Relaxed crystal structures

CaEuSi2P4 (I-4), relaxed in r2SCAN+rVV10:
{"group": "I-4", "cell": {"a": 6.693, "c": 7.671}, "sites": [["Ca", "2a", 0, 0, 0], ["Eu", "2c", 0, 0.5, 0.25], ["Si", "2b", 0, 0, 0.5], ["Si", "2d", 0, 0.5, 0.75], ["P", "8g", 0.1688, 0.2554, 0.6183]]}

SrYbSi2P4 (C2), relaxed in r2SCAN+rVV10:
{"group": "C2", "cell": {"a": 9.655, "b": 7.828, "c": 6.621, "beta": 135.9}, "sites": [["Sr", "2a", 0, 0.024, 0], ["Yb", "2b", 0, 0.305, 0.5], ["Si", "2a", 0, 0.5089, 0], ["Si", "2b", 0, 0.7624, 0.5], ["P", "4c", 0.1704, 0.6371, 0.9308], ["P", "4c", 0.2421, 0.367, 0.4107]]}
